Relaxed point defects in KIn2Sc3Se2S4 (C2/m)

Each is one defect in a periodic cell, named by the atoms that it adds and removes. Nearby atoms may have rearranged, and its site needn't be the most stable one. Unless it was free, the lattice is the bulk crystal's, which may come from another functional.

Se in place of one Sc atom (In8K4S16Sc11Se9, charge -3), relaxed in r2SCAN+rVV10:
48
Lattice="-5.547 -5.7209 7.4729 -5.547 5.7209 7.4729 -7.6374 -5.7209 -7.3779" pbc="T T T"
Se -8.677 -5.15 -3.621
S -7.545 -1.823 -2.313
S -10.922 -7.619 -2.186
S -11.277 -3.736 -1.934
Se -7.242 -5.772 -1.564
In -9.62 -2.073 -0.411
K -9.885 -5.696 0.042
In -6.456 -3.527 0.038
In -3.327 -2.151 -0.019
K -13.168 -11.401 0.109
K -6.521 0.004 0.093
In -13.471 -7.793 0.535
Se -2.571 0.01 1.725
S -11.761 -9.418 2.045
Se -12.183 -5.701 2.133
Se -8.826 0.013 2.232
S -8.79 -3.796 2.332
S -12.143 -1.911 2.31
S -8.765 -7.519 2.388
S -5.516 -1.827 2.477
Sc -11.005 -7.645 3.723
Sc -10.981 -3.697 3.686
Sc -11.18 0.063 3.687
Sc -14.314 -5.779 3.809
Sc -7.717 -5.636 3.775
Sc -4.448 -3.699 3.812
Sc -14.303 -2.02 3.807
Sc -7.713 -1.961 3.775
Sc -4.34 0.06 3.848
Sc -7.736 2.002 3.773
S -9.929 -1.837 5.039
S -13.118 -3.827 5.107
S -9.944 1.917 5.07
S -6.632 -3.802 5.194
S -6.675 3.911 5.186
Se -9.881 -5.641 5.334
Se -6.637 0.015 5.323
Se -16.429 -5.666 5.495
In -5.698 2.059 7.287
In -12.058 -2.28 7.395
K -8.944 0.026 7.451
In -8.989 -3.521 7.581
In -15.205 -3.63 7.773
Se -11.103 0.041 9.693
S -7.894 -1.819 9.851
S -7.855 1.905 9.864
S -11.071 -3.797 9.957
Sc -9.966 -1.931 11.305

Se in place of one Sc atom (In8K4S16Sc11Se9, charge -2, atomic moments summing to 0.7 μB), loosely relaxed in r2SCAN+rVV10:
48
Lattice="-5.547 -5.7209 7.4729 -5.547 5.7209 7.4729 -7.6374 -5.7209 -7.3779" pbc="T T T"
K -7.656 -5.713 -7.292
Se -9.654 -3.82 -4.64
Se -7.634 -5.695 -2.153
S -7.528 -1.857 -2.237
S -10.937 -7.563 -2.114
S -11.346 -3.793 -1.774
In -6.544 -3.649 -0.321
In -3.285 -2.201 -0.266
In -9.683 -2.107 -0.298
K -9.781 -5.693 0.132
K -6.512 0.004 0.146
In -13.245 -7.709 0.208
Se -2.458 -0.562 1.893
S -11.832 -9.504 2.135
Se -12.15 -5.68 2.23
Se -8.79 -0.06 2.238
S -8.785 -7.553 2.431
S -8.798 -3.828 2.447
S -12.136 -1.947 2.366
S -5.547 -1.9 2.498
Sc -11.031 -7.713 3.705
Sc -11.054 -0.002 3.665
Sc -7.713 1.967 3.746
Sc -7.686 -5.685 3.811
Sc -10.962 -3.728 3.767
Sc -7.687 -1.993 3.816
Sc -4.327 0.081 3.787
Sc -4.439 -3.717 3.879
Sc -14.311 -2.004 3.879
Sc -14.236 -5.691 4.007
S -9.961 1.861 5.085
S -9.922 -1.865 5.182
S -6.683 3.838 5.225
S -13.07 -3.788 5.264
S -6.627 -3.825 5.296
Se -6.635 0.01 5.329
Se -9.842 -5.731 5.423
Se -16.431 -5.714 5.61
In -12.112 -1.929 7.169
In -5.727 1.994 7.419
In -8.846 -3.703 7.517
K -8.947 0.093 7.505
In -15.281 -3.69 7.829
Se -11.067 0.015 9.817
S -11.096 -3.791 9.901
S -7.9 -1.544 9.874
S -7.799 1.806 10.06
Sc -9.939 -1.999 11.347

Se in place of one In atom (In7K4S16Sc12Se9, charge +1), relaxed in r2SCAN+rVV10:
48
Lattice="-5.547 -5.7209 7.4729 -5.547 5.7209 7.4729 -7.6374 -5.7209 -7.3779" pbc="T T T"
Sc -8.778 -3.763 -3.64
S -10.802 -7.705 -2.327
S -7.656 -1.894 -2.302
S -10.927 -3.848 -2.173
Se -7.606 -5.755 -2.081
K -9.943 -5.77 0.027
In -9.826 -1.98 0.011
In -3.373 -1.959 0.007
In -6.573 -3.724 0.054
In -13.211 -3.537 0.15
Se -12.41 -5.921 1.95
Se -2.217 -0.028 2.142
S -8.859 -7.588 2.335
Se -8.756 -0.015 2.325
S -12.134 -9.561 2.381
S -8.829 -3.815 2.365
S -12.042 -1.9 2.359
S -5.521 -1.879 2.393
S -5.571 1.799 2.511
Sc -4.42 -3.758 3.713
Sc -7.818 2.096 3.715
Sc -11.043 -7.751 3.765
Sc -14.436 -5.776 3.797
Sc -7.73 -5.698 3.778
Sc -10.92 -3.627 3.832
Sc -14.247 -2.032 3.756
Sc -7.67 -2.037 3.798
Sc -4.288 -0.06 3.768
Sc -10.997 0.028 3.779
S -13.156 -3.931 5.055
Se -9.972 -5.714 5.24
S -6.595 -3.855 5.175
S -9.868 -1.88 5.219
S -9.903 1.898 5.192
S -6.688 3.816 5.203
Se -16.512 -5.72 5.415
Se -6.318 -0.183 5.618
In -15.462 -3.672 7.434
K -12.132 -5.69 7.522
K -5.544 -5.626 7.471
In -12.151 -2.045 7.501
Se -5.564 -1.57 7.461
K -8.797 -0.045 7.532
In -8.766 -3.654 7.617
Se -11.12 -0.063 9.644
S -7.802 1.884 9.737
S -7.923 -1.967 9.893
Sc -10.019 -2.038 11.295

K in place of one S atom (In8K5S15Sc12Se8, charge +3), loosely relaxed in r2SCAN+rVV10:
48
Lattice="-5.547 -5.7209 7.4729 -5.547 5.7209 7.4729 -7.6374 -5.7209 -7.3779" pbc="T T T"
Sc -8.861 -3.771 -3.671
S -10.87 -7.622 -2.336
S -11.007 -3.802 -2.294
S -7.889 -1.883 -2.16
Se -7.641 -5.723 -2.124
K -10.042 -5.582 -0.119
In -3.344 -2.021 -0.059
In -9.928 -1.951 0.118
K -13.122 0.021 0.128
In -13.191 -3.688 0.244
In -6.622 -3.724 0.273
In -13.161 -7.822 0.384
Se -2.269 0.007 2.087
Se -12.041 -5.858 2.277
S -5.533 -1.885 2.325
Se -8.78 0.042 2.268
S -8.74 -3.91 2.402
S -12.066 -1.894 2.365
S -12.145 -9.492 2.489
Sc -14.368 -5.736 3.731
Sc -10.956 -3.78 3.721
Sc -4.379 -3.707 3.665
Sc -14.265 -1.952 3.702
Sc -4.387 -0.01 3.711
Sc -7.672 -1.957 3.759
Sc -10.992 0.038 3.762
Sc -11.37 -7.728 4.098
Sc -7.518 -5.434 4.082
Sc -7.525 1.602 4.099
S -13.195 -3.848 5.105
S -9.913 -1.905 5.136
S -9.829 1.957 5.077
S -6.691 3.806 5.115
Se -9.869 -5.789 5.244
S -6.484 -3.666 5.278
Se -16.483 -5.673 5.373
Se -6.464 -0.186 5.501
In -15.384 -3.656 6.944
In -11.983 -2.065 6.907
K -12.127 -5.681 7.515
K -8.95 0.001 7.491
In -8.951 -3.707 7.678
K -14.123 -1.99 9.519
S -7.824 -1.906 9.741
Se -11.201 -0.025 9.716
S -7.756 1.88 9.714
S -11.179 -3.846 9.896
Sc -10.04 -2 11.202

K in place of one Se atom (In8K5S16Sc12Se7, charge +3), loosely relaxed in r2SCAN+rVV10:
48
Lattice="-5.547 -5.7209 7.4729 -5.547 5.7209 7.4729 -7.6374 -5.7209 -7.3779" pbc="T T T"
S -6.517 -3.916 -4.98
Sc -8.784 -3.753 -3.739
S -10.935 -7.656 -2.282
S -10.941 -3.804 -2.282
S -7.67 -1.9 -2.336
Se -7.871 -5.705 -1.951
In -9.776 -2.139 -0.574
In -3.357 -1.997 0.037
K -9.974 -5.723 0.183
K -13.032 0.003 0.195
In -13.139 -7.758 0.283
In -13.119 -3.676 0.295
In -6.649 -3.667 0.276
K -9.251 -0.01 1.959
Se -2.3 -0.013 2.098
Se -12.098 -5.73 2.276
S -8.745 -3.75 2.448
S -5.655 -1.855 2.408
S -8.743 -7.681 2.456
S -12.057 -1.791 2.488
Sc -14.279 -5.717 3.729
Sc -4.405 -3.769 3.664
Sc -14.317 -1.967 3.737
Sc -4.455 0.003 3.739
Sc -10.952 -7.741 3.809
Sc -7.71 -5.717 3.789
Sc -10.961 -3.695 3.797
Sc -7.552 -2.198 4.073
Sc -7.559 2.2 4.068
Sc -11.354 0.001 4.173
S -13.215 -3.825 5.129
S -9.841 -1.808 5.111
S -9.841 1.799 5.109
Se -16.464 -5.705 5.315
Se -9.868 -5.706 5.333
S -6.479 -3.958 5.279
Se -6.581 0.007 5.345
S -6.484 3.949 5.286
In -15.292 -3.589 6.913
K -12.117 -5.717 7.415
In -8.869 -3.721 7.511
K -8.858 -0.004 7.471
In -12.233 -2.05 7.751
Se -11.11 -0.018 9.608
S -7.772 -1.904 9.734
S -7.776 1.918 9.722
S -11.207 -3.854 9.877
Sc -9.942 -1.958 11.151

K in place of one Sc atom (In8K5S16Sc11Se8, charge -2), loosely relaxed in r2SCAN+rVV10:
48
Lattice="-5.547 -5.7209 7.4729 -5.547 5.7209 7.4729 -7.6374 -5.7209 -7.3779" pbc="T T T"
K -8.759 -3.836 -3.668
S -10.923 -7.633 -2.183
Se -7.463 -5.903 -1.973
S -11.22 -3.821 -2.017
In -6.503 -3.631 -0.264
In -9.738 -2.03 -0.178
K -0.052 -0.001 -0.001
K -9.824 -5.722 0.063
In -13.355 -7.755 0.333
In -3.462 -2.119 0.262
Se -2.418 -0.208 2.029
S -11.836 -9.531 2.163
Se -12.157 -5.728 2.155
Se -8.758 -0.042 2.193
S -12.134 -1.899 2.338
S -8.765 -7.58 2.372
S -8.82 -3.827 2.352
S -5.545 -1.895 2.416
Sc -10.965 -7.662 3.738
Sc -10.978 -3.749 3.721
Sc -10.972 -0.035 3.685
Sc -14.309 -5.724 3.814
Sc -7.711 -5.685 3.772
Sc -4.468 -3.751 3.802
Sc -14.303 -2.016 3.814
Sc -7.707 -2.026 3.774
Sc -4.451 -0.035 3.848
Sc -7.722 1.981 3.766
S -13.146 -3.837 5.135
S -9.883 -1.907 5.12
S -9.941 1.867 5.082
S -6.612 -3.834 5.188
S -6.661 3.846 5.177
S -13.029 -7.419 5.281
Se -9.863 -5.684 5.324
Se -6.665 -0.027 5.347
Se -16.451 -5.697 5.48
In -12 -2.131 7.243
In -5.639 2.032 7.289
K -8.954 0.09 7.445
K -12.029 -5.625 7.562
In -15.304 -3.686 7.737
In -8.907 -3.634 7.814
S -7.945 -1.684 9.739
Se -11.113 0.009 9.687
S -11.041 -3.843 9.933
S -7.838 1.891 9.863
Sc -10 -1.939 11.288

Sc in place of one S atom (In8K4S15Sc13Se8, charge +1), relaxed in r2SCAN+rVV10:
48
Lattice="-5.547 -5.7209 7.4729 -5.547 5.7209 7.4729 -7.6374 -5.7209 -7.3779" pbc="T T T"
Sc -8.78 -3.705 -3.651
S -10.924 -7.629 -2.322
S -7.702 -1.867 -2.257
Se -7.664 -5.738 -2.156
S -10.941 -3.803 -2.22
In -3.302 -1.99 0.033
K -6.63 -0.052 0.032
K -13.142 -11.32 0.135
K -9.865 -5.7 0.051
In -13.146 -3.688 0.084
In -6.627 -3.721 0.108
In -9.896 -1.939 0.181
In -13.202 -7.795 0.316
Se -12.094 -5.768 2.214
Se -2.287 0.055 2.152
S -12.085 -1.839 2.348
Se -8.751 0.253 2.337
S -12.097 -9.498 2.443
S -8.816 -3.805 2.382
S -5.573 -1.868 2.362
Sc -14.322 -5.762 3.73
Sc -4.495 -3.759 3.699
Sc -10.981 -3.732 3.683
Sc -14.33 -1.961 3.668
Sc -7.689 -1.954 3.781
Sc -4.487 0.05 3.784
Sc -11.005 0.086 3.762
Sc -11.053 -7.691 3.903
Sc -7.765 -5.674 3.898
Sc -7.671 1.853 4.312
S -13.211 -3.836 5.081
S -9.935 -1.861 5.131
S -6.604 -3.807 5.168
S -6.591 3.915 5.329
Se -16.461 -5.651 5.4
Se -9.953 -5.668 5.358
S -10.019 1.906 5.353
Se -6.509 -0.156 5.562
In -12.014 -2.053 6.817
In -15.373 -3.514 6.936
K -8.935 -0.059 7.549
In -8.94 -3.701 7.563
Sc -13.484 -2.769 9.2
Se -11.297 -0.161 9.629
S -7.836 1.862 9.735
S -7.833 -1.904 9.801
S -11.223 -3.814 9.972
Sc -10.049 -1.989 11.279

Sc in place of one S atom (In8K4S15Sc13Se8, charge +3, atomic moments summing to 1.2 μB), relaxed in r2SCAN+rVV10:
48
Lattice="-5.547 -5.7209 7.4729 -5.547 5.7209 7.4729 -7.6374 -5.7209 -7.3779" pbc="T T T"
Sc -8.833 -3.701 -3.648
S -10.917 -7.628 -2.288
S -10.97 -3.783 -2.196
S -7.763 -1.859 -2.218
Se -7.671 -5.717 -2.121
K -9.91 -5.675 0.05
In -9.886 -1.952 0.019
K -6.575 -0.059 0.039
In -3.34 -1.964 0.094
K -13.158 -11.36 0.152
In -13.16 -3.673 0.196
In -6.634 -3.718 0.187
In -13.224 -7.802 0.373
Se -12.118 -5.776 2.232
Se -2.302 0.055 2.17
Se -8.746 0.266 2.347
S -8.799 -3.784 2.384
S -5.553 -1.862 2.387
S -12.092 -1.84 2.371
S -12.139 -9.487 2.466
S -5.659 1.891 2.515
Sc -14.35 -5.733 3.744
Sc -10.976 -3.739 3.683
Sc -4.464 -3.737 3.709
Sc -14.308 -1.948 3.685
Sc -7.674 -1.945 3.79
Sc -4.444 0.025 3.809
Sc -11.028 0.093 3.77
Sc -7.71 -5.578 3.905
Sc -11.196 -7.686 3.959
Sc -7.652 1.791 4.382
S -13.203 -3.829 5.104
S -6.603 -3.779 5.199
S -9.944 -1.86 5.155
Se -9.933 -5.699 5.299
S -10 1.94 5.304
S -6.64 3.919 5.274
Se -16.465 -5.619 5.446
Se -6.484 -0.192 5.56
In -11.999 -2.007 6.76
In -15.369 -3.536 6.919
In -8.84 -3.726 7.487
K -8.927 -0.038 7.557
Sc -13.42 -2.87 9.183
Se -11.27 -0.137 9.653
S -7.833 1.89 9.747
S -7.862 -1.88 9.825
Sc -10.059 -1.975 11.286

Sc in place of one S atom (In8K4S15Sc13Se8, charge +5), relaxed in r2SCAN+rVV10:
48
Lattice="-5.547 -5.7209 7.4729 -5.547 5.7209 7.4729 -7.6374 -5.7209 -7.3779" pbc="T T T"
Sc -8.826 -3.744 -3.659
S -10.917 -7.666 -2.274
S -10.996 -3.766 -2.218
S -7.846 -1.863 -2.203
Se -7.719 -5.737 -2.12
S -4.779 -3.812 -1.964
In -9.963 -1.945 -0.116
K -9.95 -5.664 0.041
K -6.671 -0.061 0.022
In -6.785 -3.703 0.159
In -13.143 -7.865 0.319
In -3.329 -1.963 0.267
In -13.26 -3.639 0.395
Se -12.147 -5.751 2.219
Se -2.229 -0.007 2.175
S -5.523 -1.848 2.322
S -8.847 -3.654 2.381
S -12.104 -1.853 2.385
S -12.142 -9.501 2.478
Se -8.604 0.612 2.584
Sc -10.998 -3.729 3.728
Sc -4.43 -3.708 3.683
Sc -14.316 -1.973 3.731
Sc -14.373 -5.729 3.756
Sc -7.735 -5.335 3.844
Sc -7.644 -1.849 3.792
Sc -4.365 -0.012 3.782
Sc -11.09 0.074 3.796
Sc -11.325 -7.68 4.015
Sc -8.013 1.615 4.904
S -13.219 -3.852 5.142
S -6.552 -3.71 5.152
S -9.955 -1.847 5.196
Se -9.907 -5.733 5.265
Se -16.538 -5.643 5.373
Se -6.412 -0.228 5.591
In -12.088 -2.007 6.741
In -15.332 -3.536 7.107
K -5.581 -5.739 7.44
In -8.72 -3.766 7.449
K -8.935 -0.156 7.628
Sc -12.719 -2.713 9.515
Se -11.366 -0.139 9.53
S -10.691 -3.899 9.58
S -7.825 1.871 9.733
S -7.767 -1.9 9.776
Sc -9.88 -1.986 11.144
S -12.457 -1.982 11.968

Sc in place of one S atom (In8K4S15Sc13Se8, charge -1), relaxed in r2SCAN+rVV10:
48
Lattice="-5.547 -5.7209 7.4729 -5.547 5.7209 7.4729 -7.6374 -5.7209 -7.3779" pbc="T T T"
S -6.757 -4.009 -4.97
Sc -8.863 -3.763 -3.668
S -10.841 -7.625 -2.296
S -7.758 -1.904 -2.273
S -11.006 -3.848 -2.196
Se -7.69 -5.75 -2.143
K -9.935 -5.521 0.012
In -9.954 -1.906 -0.005
In -6.654 -3.698 0.084
In -3.429 -2.045 0.077
In -12.271 -8.079 0.276
In -9.341 -8.251 1.554
Se -2.332 -0.021 2.091
Se -12.254 -5.721 2.157
Se -8.944 -0.096 2.176
S -8.858 -3.787 2.283
S -12.164 -1.922 2.288
S -5.561 -1.889 2.318
S -5.47 1.744 2.415
Sc -11.021 -3.761 3.649
Sc -14.374 -1.987 3.665
Sc -7.751 -1.963 3.739
Sc -11.161 -7.776 3.776
Sc -14.41 -5.777 3.75
Sc -7.832 -5.492 3.836
Sc -4.46 -3.665 3.806
Sc -11.052 -0.095 3.757
Sc -4.424 -0.084 3.803
Sc -7.836 1.661 3.9
S -13.215 -3.871 5.021
S -9.946 -1.974 5.106
S -6.66 -3.773 5.176
S -10.01 1.845 5.187
Se -10.003 -5.758 5.289
Se -16.504 -5.668 5.433
Se -6.587 -0.141 5.411
In -12.662 -2.192 6.839
K -5.671 -5.765 7.376
In -8.951 -3.659 7.415
K -8.95 -0.146 7.432
K -12.279 -5.611 7.499
In -5.727 1.96 7.54
Sc -12.288 -1.98 9.53
Se -11.058 0.198 9.675
S -7.878 1.862 9.725
S -7.868 -1.933 9.789
Sc -9.85 -1.972 11.364
S -12.255 -1.895 12.273

Sc in place of one S atom (In8K4S15Sc13Se8, charge +2, atomic moments summing to 0.7 μB), relaxed in r2SCAN+rVV10:
48
Lattice="-5.547 -5.7209 7.4729 -5.547 5.7209 7.4729 -7.6374 -5.7209 -7.3779" pbc="T T T"
Sc -8.793 -3.689 -3.648
S -10.932 -7.623 -2.307
S -10.953 -3.789 -2.211
S -7.707 -1.857 -2.237
Se -7.681 -5.724 -2.123
In -9.867 -1.959 0.01
K -9.907 -5.682 0.056
In -3.33 -1.967 0.099
K -6.61 -0.038 0.053
K -13.143 -11.335 0.161
In -13.145 -3.669 0.15
In -6.641 -3.72 0.16
In -13.217 -7.787 0.342
Se -12.104 -5.769 2.235
Se -2.303 0.063 2.17
S -8.817 -3.796 2.392
S -5.566 -1.862 2.381
S -12.096 -1.839 2.376
Se -8.762 0.247 2.357
S -12.109 -9.487 2.462
Sc -4.49 -3.754 3.704
Sc -10.985 -3.737 3.695
Sc -14.318 -1.953 3.687
Sc -14.319 -5.742 3.75
Sc -7.688 -1.962 3.789
Sc -4.472 0.04 3.799
Sc -11.028 0.088 3.779
Sc -11.06 -7.689 3.923
Sc -7.766 -5.672 3.886
Sc -7.7 1.867 4.359
S -13.211 -3.819 5.119
S -6.611 -3.81 5.18
S -9.936 -1.862 5.153
S -6.592 3.914 5.336
Se -9.945 -5.668 5.36
Se -16.468 -5.639 5.422
S -10.03 1.902 5.365
Se -6.505 -0.156 5.549
In -11.984 -1.997 6.804
In -15.418 -3.545 6.932
In -8.827 -3.72 7.463
K -8.911 -0.053 7.566
Sc -13.489 -2.833 9.188
Se -11.265 -0.135 9.651
S -7.827 1.881 9.75
S -7.84 -1.882 9.829
S -11.227 -3.808 9.982
Sc -10.055 -1.976 11.282

Sc in place of one S atom (In8K4S15Sc13Se8, charge +4, atomic moments summing to 0.4 μB), relaxed in r2SCAN+rVV10:
48
Lattice="-5.547 -5.7209 7.4729 -5.547 5.7209 7.4729 -7.6374 -5.7209 -7.3779" pbc="T T T"
Sc -8.786 -3.738 -3.668
S -10.919 -7.672 -2.274
S -7.773 -1.858 -2.256
S -10.949 -3.774 -2.208
Se -7.704 -5.733 -2.127
S -4.733 -3.807 -1.986
In -9.923 -1.916 -0.133
K -6.686 -0.04 0.032
K -9.895 -5.677 0.077
In -6.753 -3.695 0.153
In -13.152 -7.88 0.271
In -3.343 -1.956 0.266
In -13.248 -3.635 0.392
Se -12.16 -5.738 2.181
Se -2.23 -0.007 2.179
S -5.53 -1.847 2.329
S -12.107 -9.511 2.445
S -8.879 -3.638 2.367
S -12.112 -1.848 2.376
Se -8.603 0.582 2.587
Sc -11.027 -3.727 3.725
Sc -4.463 -3.739 3.683
Sc -14.33 -1.98 3.74
Sc -14.361 -5.728 3.75
Sc -7.815 -5.423 3.785
Sc -7.66 -1.883 3.793
Sc -4.365 -0.005 3.794
Sc -11.073 0.07 3.786
Sc -11.214 -7.667 3.94
Sc -7.96 1.643 4.868
S -13.229 -3.847 5.145
S -6.591 -3.769 5.112
S -9.976 -1.857 5.204
Se -16.545 -5.669 5.344
Se -9.939 -5.71 5.293
Se -6.424 -0.232 5.594
In -12.136 -2.016 6.757
In -15.425 -3.546 7.241
K -5.611 -5.766 7.397
In -8.765 -3.769 7.511
K -8.936 -0.155 7.612
Se -11.322 -0.109 9.545
S -10.756 -3.886 9.635
Sc -12.792 -2.59 9.559
S -7.831 1.876 9.728
S -7.748 -1.907 9.766
Sc -9.874 -1.998 11.159
S -12.364 -1.946 12.085

Sc in place of one Se atom (In8K4S16Sc13Se7, charge +1, atomic moments summing to 1.4 μB), relaxed in r2SCAN+rVV10:
48
Lattice="-5.547 -5.7209 7.4729 -5.547 5.7209 7.4729 -7.6374 -5.7209 -7.3779" pbc="T T T"
S -6.408 -3.97 -5.013
Sc -8.672 -3.793 -3.694
S -7.637 -1.877 -2.332
S -10.879 -7.661 -2.183
S -10.874 -3.778 -2.181
Se -7.751 -5.718 -1.95
In -9.638 -2.06 -0.545
In -3.321 -1.977 0.032
In -13.155 -3.645 0.124
K -6.65 0.003 0.096
In -13.169 -7.784 0.172
K -9.925 -5.725 0.167
In -6.622 -3.686 0.228
Sc -10.154 0.008 1.63
Se -12.113 -5.728 2.25
Se -2.221 0.001 2.235
S -8.792 -7.649 2.42
S -8.786 -3.791 2.399
S -5.544 -1.828 2.392
S -11.954 -1.74 2.462
Sc -14.312 -5.719 3.713
Sc -4.434 -3.705 3.706
Sc -10.926 -7.732 3.811
Sc -7.734 -5.716 3.793
Sc -10.916 -3.702 3.795
Sc -7.727 -1.95 3.848
Sc -14.225 -1.927 3.778
Sc -4.399 0.002 3.792
Sc -7.723 1.95 3.859
Sc -11.012 0.003 4.276
S -13.175 -3.847 5.122
S -6.57 -3.826 5.147
S -6.573 3.829 5.166
Se -16.525 -5.71 5.353
Se -9.916 -5.714 5.362
S -9.84 -1.968 5.364
Se -6.532 -0.004 5.412
S -9.842 1.969 5.366
In -15.173 -3.654 6.911
K -5.672 -5.711 7.422
In -8.831 -3.736 7.455
K -8.786 -0.001 7.56
In -12.208 -2.04 7.743
Se -11.116 -0.011 9.632
S -7.77 -1.937 9.789
S -7.771 1.943 9.774
S -11.089 -3.887 9.865
Sc -9.986 -2.015 11.191

Sc in place of one Se atom (In8K4S16Sc13Se7, charge +3, atomic moments summing to 1.2 μB), relaxed in r2SCAN+rVV10:
48
Lattice="-5.547 -5.7209 7.4729 -5.547 5.7209 7.4729 -7.6374 -5.7209 -7.3779" pbc="T T T"
S -6.423 -3.97 -5.018
Sc -8.719 -3.783 -3.686
S -7.631 -1.888 -2.334
S -10.874 -7.681 -2.161
S -10.871 -3.761 -2.161
Se -7.783 -5.715 -1.943
In -9.608 -2.05 -0.586
In -13.171 -7.769 0.146
In -13.158 -3.666 0.148
In -3.363 -1.995 0.06
K -6.631 0.001 0.088
K -9.935 -5.723 0.182
In -6.598 -3.687 0.269
Sc -10.293 0.005 1.538
Se -2.254 -0.002 2.235
Se -12.115 -5.728 2.264
S -8.771 -7.672 2.409
S -8.763 -3.768 2.387
S -5.531 -1.841 2.413
S -11.973 -1.741 2.452
Sc -14.307 -5.718 3.719
Sc -4.409 -3.731 3.711
Sc -10.912 -7.712 3.799
Sc -7.731 -5.717 3.776
Sc -10.906 -3.727 3.779
Sc -14.269 -1.938 3.788
Sc -4.406 0.003 3.813
Sc -7.636 -2.05 3.892
Sc -7.628 2.054 3.902
Sc -11.102 0.002 4.305
S -13.17 -3.834 5.122
S -6.55 -3.853 5.169
S -6.552 3.856 5.186
Se -9.902 -5.714 5.347
S -9.811 -1.929 5.265
S -9.806 1.924 5.266
Se -16.53 -5.71 5.378
Se -6.555 -0.003 5.376
In -15.138 -3.663 6.882
K -5.736 -5.708 7.431
In -8.881 -3.716 7.513
K -8.789 -0.003 7.542
In -12.187 -2.037 7.767
Se -11.097 -0.01 9.638
S -7.772 -1.935 9.791
S -7.771 1.943 9.776
S -11.076 -3.873 9.882
Sc -9.959 -1.987 11.196

Sc in place of one Se atom (In8K4S16Sc13Se7, charge +5), loosely relaxed in r2SCAN+rVV10:
48
Lattice="-5.547 -5.7209 7.4729 -5.547 5.7209 7.4729 -7.6374 -5.7209 -7.3779" pbc="T T T"
Sc -8.775 -3.773 -3.682
S -7.58 -1.919 -2.368
S -10.83 -7.699 -2.088
S -10.836 -3.745 -2.08
Se -7.735 -5.712 -1.983
In -9.375 -2.179 -0.507
In -13.182 -7.735 0.122
In -13.17 -3.704 0.119
In -3.47 -2.082 0.135
K -6.581 0.005 0.067
K -9.899 -5.727 0.192
In -6.521 -3.731 0.35
Sc -10.836 0.022 0.846
S -11.933 -9.714 2.326
Se -12.106 -5.734 2.263
S -11.911 -1.707 2.313
Se -2.344 -0.01 2.296
S -8.717 -7.644 2.392
S -8.716 -3.792 2.378
S -5.513 -1.848 2.463
S -5.523 1.857 2.46
Sc -14.239 -5.716 3.746
Sc -10.862 -7.686 3.774
Sc -7.69 -5.72 3.776
Sc -10.875 -3.745 3.751
Sc -4.391 -3.732 3.79
Sc -14.313 -1.946 3.79
Sc -7.596 -2.102 3.918
Sc -4.416 0.004 3.907
Sc -7.602 2.108 3.926
Sc -11.16 -0.003 4.172
S -13.126 -3.806 5.094
S -9.822 -1.875 5.142
S -9.825 1.861 5.143
S -6.545 -3.84 5.2
S -6.538 3.835 5.213
Se -9.856 -5.705 5.335
Se -6.608 0.003 5.359
Se -16.56 -5.704 5.648
In -14.889 -3.531 6.966
K -6.148 -5.719 7.41
K -8.813 0.002 7.52
In -8.992 -3.633 7.595
In -12.1 -1.999 7.856
Se -11.018 -0.016 9.705
S -7.793 1.912 9.843
S -7.787 -1.897 9.852
Sc -9.934 -1.994 11.272

Sc in place of one Se atom (In8K4S16Sc13Se7, charge -1), relaxed in r2SCAN+rVV10:
48
Lattice="-5.547 -5.7209 7.4729 -5.547 5.7209 7.4729 -7.6374 -5.7209 -7.3779" pbc="T T T"
S -6.409 -3.988 -5.017
Sc -8.654 -3.798 -3.722
S -7.649 -1.881 -2.352
S -10.87 -7.642 -2.228
S -10.87 -3.796 -2.226
Se -7.735 -5.711 -1.936
In -9.646 -1.984 -0.474
In -3.326 -1.986 0.019
K -6.652 0.008 0.068
In -13.088 -7.849 0.205
K -9.916 -5.725 0.157
In -6.647 -3.683 0.17
In -13.068 -3.604 0.161
Sc -10.093 0.005 1.666
Se -12.109 -5.73 2.228
Se -2.217 -0.002 2.206
S -8.776 -7.654 2.439
S -8.782 -3.79 2.433
S -5.593 -1.82 2.386
S -11.955 -1.73 2.458
Sc -14.321 -5.717 3.705
Sc -4.436 -3.684 3.69
Sc -10.934 -7.755 3.81
Sc -7.726 -5.72 3.806
Sc -10.934 -3.678 3.805
Sc -14.209 -1.917 3.76
Sc -4.403 0.002 3.782
Sc -7.741 -1.949 3.892
Sc -7.74 1.946 3.902
Sc -11.019 0.003 4.212
S -13.193 -3.844 5.115
S -6.568 -3.837 5.174
S -6.577 3.836 5.194
Se -16.527 -5.71 5.323
Se -9.919 -5.712 5.364
S -9.869 -1.968 5.401
Se -6.519 -0.003 5.449
S -9.878 1.97 5.399
In -15.205 -3.726 6.99
K -5.637 -5.717 7.423
In -8.81 -3.722 7.461
K -8.793 0.005 7.56
In -12.212 -2.035 7.664
Se -11.133 -0.01 9.623
S -7.788 -1.918 9.771
S -7.777 1.935 9.757
S -11.141 -3.894 9.862
Sc -9.986 -2.038 11.177
